Relaxed structures: P-6m2 GaSe(0001) on P63/mmc MoSe2(0001)

3 cells of GaSe(0001) on 4 of MoSe2(0001), with [1-100] along [11-20]; the film is strained by +1.7% and +1.7% in the plane and −1.0% along its normal. The learned potential PET-MAD placed the film on the substrate, for up to three pairs of terminations. DFT then relaxed up to 6 Å on each side of the interface, with the rest of the substrate held and the rest of the film rigid, and the same atoms of each slab alone.

The interface (24 Ga, 16 Mo and 56 Se atoms), relaxed in r2SCAN+rVV10:
96
Lattice="6.6199 0 0 -3.31 5.733 0 0 0 69.12" pbc="T T F"
Se 1.66 0.955 7.048
Se 4.97 0.955 7.048
Se 0.005 3.822 7.048
Se 3.315 3.822 7.048
Mo 0.003 1.91 8.703
Mo 3.313 1.91 8.703
Mo -1.652 4.777 8.703
Mo 1.658 4.777 8.703
Se 1.657 0.954 10.352
Se 4.967 0.954 10.352
Se 0.002 3.821 10.352
Se 3.312 3.821 10.352
Se 0 1.911 13.637
Se 3.31 1.911 13.637
Se -1.655 4.777 13.637
Se 1.655 4.777 13.637
Mo 1.655 0.956 15.296
Mo 4.965 0.956 15.296
Mo 0 3.822 15.296
Mo 3.31 3.822 15.296
Se 0 1.911 16.955
Se 3.31 1.911 16.955
Se -1.655 4.777 16.955
Se 1.655 4.777 16.955
Se 1.655 0.956 20.2
Se 4.965 0.956 20.2
Se 0 3.822 20.2
Se 3.31 3.822 20.2
Mo 0 1.911 21.859
Mo 3.31 1.911 21.859
Mo -1.655 4.777 21.859
Mo 1.655 4.777 21.859
Se 1.655 0.956 23.518
Se 4.965 0.956 23.518
Se 0 3.822 23.518
Se 3.31 3.822 23.518
Se 0 1.906 26.762
Se 3.312 1.914 26.763
Se -1.647 4.776 26.762
Se 1.659 4.776 26.764
Mo 1.658 0.955 28.418
Mo 4.962 0.953 28.42
Mo 0.007 3.816 28.42
Mo 3.317 3.826 28.42
Se -0.003 1.9 30.072
Se 3.308 1.919 30.074
Se -1.64 4.777 30.072
Se 1.659 4.775 30.082
Se 3.954 0.855 33.576
Se 0.646 2.774 33.582
Se -2.676 4.68 33.583
Ga -0.463 0.861 34.707
Ga 2.85 2.767 34.709
Ga -0.463 4.682 34.706
Ga -0.46 0.861 37.141
Ga 2.85 2.769 37.142
Ga -0.461 4.682 37.14
Se 3.953 0.86 38.267
Se 0.643 2.771 38.267
Se -2.667 4.682 38.267
Se -0.459 0.865 41.503
Se 2.851 2.776 41.503
Se -0.459 4.687 41.503
Ga 1.748 0.865 42.632
Ga -1.562 2.776 42.632
Ga 1.748 4.687 42.632
Ga 1.748 0.86 45.065
Ga -1.562 2.771 45.065
Ga 1.748 4.683 45.065
Se -0.459 0.861 46.195
Se 2.851 2.772 46.195
Se -0.459 4.683 46.195
Se 3.952 0.866 49.432
Se 0.642 2.777 49.432
Se -2.668 4.688 49.432
Ga -0.462 0.866 50.563
Ga 2.849 2.777 50.563
Ga -0.462 4.688 50.563
Ga -0.46 0.86 52.997
Ga 2.85 2.771 52.997
Ga -0.46 4.682 52.997
Se 3.953 0.86 54.13
Se 0.643 2.771 54.13
Se -2.667 4.682 54.13
Se -0.459 0.865 57.366
Se 2.851 2.776 57.366
Se -0.459 4.687 57.366
Ga 1.749 0.865 58.498
Ga -1.561 2.776 58.498
Ga 1.749 4.687 58.498
Ga 1.747 0.861 60.941
Ga -1.563 2.772 60.941
Ga 1.747 4.683 60.941
Se -0.459 0.862 62.076
Se 2.851 2.773 62.076
Se -0.459 4.684 62.076

The strained slab of P-6m2 GaSe(0001) alone (24 Ga and 24 Se atoms), relaxed in r2SCAN+rVV10:
48
Lattice="6.6199 0 0 -3.31 5.733 0 0 0 43.2" pbc="T T F"
Se 3.956 0.858 7.34
Se 0.646 2.769 7.34
Se -2.664 4.68 7.34
Ga -0.458 0.858 8.476
Ga 2.852 2.769 8.476
Ga -0.458 4.68 8.476
Ga -0.456 0.861 10.918
Ga 2.854 2.772 10.918
Ga -0.456 4.683 10.918
Se 3.957 0.862 12.051
Se 0.647 2.773 12.051
Se -2.663 4.684 12.051
Se -0.456 0.867 15.287
Se 2.854 2.778 15.287
Se -0.456 4.689 15.287
Ga 1.751 0.867 16.416
Ga -1.559 2.778 16.416
Ga 1.751 4.689 16.416
Ga 1.751 0.862 18.849
Ga -1.559 2.773 18.849
Ga 1.751 4.684 18.849
Se -0.455 0.863 19.979
Se 2.855 2.774 19.979
Se -0.455 4.685 19.979
Se 3.955 0.868 23.216
Se 0.645 2.779 23.216
Se -2.665 4.69 23.216
Ga -0.458 0.868 24.347
Ga 2.852 2.779 24.347
Ga -0.458 4.69 24.347
Ga -0.457 0.862 26.781
Ga 2.853 2.773 26.781
Ga -0.457 4.684 26.781
Se 3.957 0.862 27.914
Se 0.647 2.773 27.914
Se -2.663 4.684 27.914
Se -0.456 0.867 31.15
Se 2.854 2.778 31.15
Se -0.456 4.689 31.15
Ga 1.752 0.867 32.282
Ga -1.558 2.778 32.282
Ga 1.752 4.689 32.282
Ga 1.75 0.863 34.725
Ga -1.56 2.774 34.725
Ga 1.75 4.685 34.725
Se -0.455 0.864 35.86
Se 2.855 2.775 35.86
Se -0.455 4.686 35.86

The interface (24 Ga, 16 Mo and 56 Se atoms), relaxed in r2SCAN+rVV10:
96
Lattice="6.6199 0 0 -3.31 5.733 0 0 0 69.12" pbc="T T F"
Se 1.66 0.955 7.05
Se 4.97 0.955 7.05
Se 0.005 3.822 7.05
Se 3.315 3.822 7.05
Mo 0.003 1.91 8.704
Mo 3.313 1.91 8.704
Mo -1.652 4.777 8.704
Mo 1.658 4.777 8.704
Se 1.657 0.954 10.353
Se 4.967 0.954 10.353
Se 0.002 3.821 10.353
Se 3.312 3.821 10.353
Se 0 1.911 13.638
Se 3.31 1.911 13.638
Se -1.655 4.777 13.638
Se 1.655 4.777 13.638
Mo 1.655 0.956 15.297
Mo 4.965 0.956 15.297
Mo 0 3.822 15.297
Mo 3.31 3.822 15.297
Se 0 1.911 16.957
Se 3.31 1.911 16.957
Se -1.655 4.777 16.957
Se 1.655 4.777 16.957
Se 1.655 0.956 20.201
Se 4.965 0.956 20.201
Se 0 3.822 20.201
Se 3.31 3.822 20.201
Mo 0 1.911 21.86
Mo 3.31 1.911 21.86
Mo -1.655 4.777 21.86
Mo 1.655 4.777 21.86
Se 1.655 0.956 23.52
Se 4.965 0.956 23.52
Se 0 3.822 23.52
Se 3.31 3.822 23.52
Se -0.003 1.901 26.764
Se 3.309 1.909 26.766
Se -1.649 4.772 26.765
Se 1.657 4.77 26.767
Mo 4.96 0.947 28.423
Mo 1.655 0.951 28.421
Mo 0.004 3.812 28.422
Mo 3.314 3.821 28.424
Se -0.007 1.896 30.073
Se 3.307 1.914 30.079
Se -1.643 4.774 30.076
Se 1.657 4.769 30.085
Se 3.904 0.684 33.573
Se 0.6 2.603 33.586
Se 3.897 4.503 33.58
Ga 6.109 0.685 34.703
Ga 2.803 2.594 34.71
Ga -0.511 4.511 34.705
Ga 6.11 0.685 37.139
Ga 2.802 2.594 37.143
Ga -0.511 4.508 37.14
Se 3.904 0.685 38.265
Se 0.594 2.596 38.265
Se 3.904 4.507 38.265
Se 1.694 0.69 41.503
Se 5.004 2.601 41.503
Se 1.694 4.512 41.503
Ga 3.901 0.69 42.633
Ga 0.591 2.601 42.633
Ga 3.901 4.512 42.633
Ga 3.902 0.683 45.068
Ga 0.592 2.595 45.068
Ga 3.902 4.505 45.068
Se 1.696 0.684 46.201
Se 5.006 2.595 46.201
Se 1.696 4.506 46.201
Se 3.903 0.689 49.437
Se 0.593 2.6 49.437
Se 3.903 4.511 49.437
Ga 6.11 0.689 50.565
Ga 2.8 2.6 50.565
Ga -0.51 4.511 50.565
Ga 6.11 0.684 52.999
Ga 2.8 2.595 52.999
Ga -0.51 4.506 52.999
Se 3.904 0.685 54.128
Se 0.594 2.596 54.128
Se 3.904 4.507 54.128
Se 1.694 0.69 57.366
Se 5.004 2.601 57.366
Se 1.694 4.512 57.366
Ga 3.902 0.69 58.498
Ga 0.592 2.601 58.498
Ga 3.902 4.512 58.498
Ga 3.899 0.687 60.941
Ga 0.589 2.598 60.941
Ga 3.899 4.509 60.941
Se 1.694 0.687 62.076
Se 5.004 2.598 62.076
Se 1.694 4.509 62.076

The strained slab of P-6m2 GaSe(0001) alone (24 Ga and 24 Se atoms), relaxed in r2SCAN+rVV10:
48
Lattice="6.6199 0 0 -3.31 5.733 0 0 0 43.2" pbc="T T F"
Se 3.904 0.682 7.342
Se 0.594 2.593 7.341
Se 3.904 4.504 7.34
Ga 6.109 0.681 8.475
Ga 2.799 2.593 8.475
Ga -0.511 4.503 8.475
Ga 6.11 0.685 10.917
Ga 2.8 2.596 10.917
Ga -0.509 4.507 10.918
Se 3.903 0.685 12.049
Se 0.593 2.596 12.049
Se 3.903 4.507 12.049
Se 1.694 0.691 15.286
Se 5.004 2.602 15.286
Se 1.694 4.513 15.286
Ga 3.9 0.69 16.417
Ga 0.59 2.601 16.417
Ga 3.9 4.512 16.417
Ga 3.902 0.684 18.852
Ga 0.592 2.595 18.852
Ga 3.902 4.506 18.852
Se 1.695 0.684 19.985
Se 5.005 2.595 19.985
Se 1.695 4.506 19.985
Se 3.903 0.69 23.22
Se 0.593 2.601 23.22
Se 3.903 4.512 23.22
Ga 6.109 0.69 24.349
Ga 2.799 2.6 24.349
Ga -0.51 4.511 24.349
Ga 6.11 0.685 26.782
Ga 2.8 2.596 26.782
Ga -0.51 4.507 26.782
Se 3.903 0.685 27.912
Se 0.593 2.596 27.912
Se 3.903 4.507 27.912
Se 1.694 0.691 31.149
Se 5.004 2.602 31.149
Se 1.694 4.513 31.149
Ga 3.901 0.69 32.281
Ga 0.591 2.601 32.281
Ga 3.901 4.512 32.281
Ga 3.899 0.687 34.725
Ga 0.589 2.598 34.725
Ga 3.899 4.509 34.725
Se 1.693 0.688 35.86
Se 5.003 2.599 35.86
Se 1.693 4.51 35.86
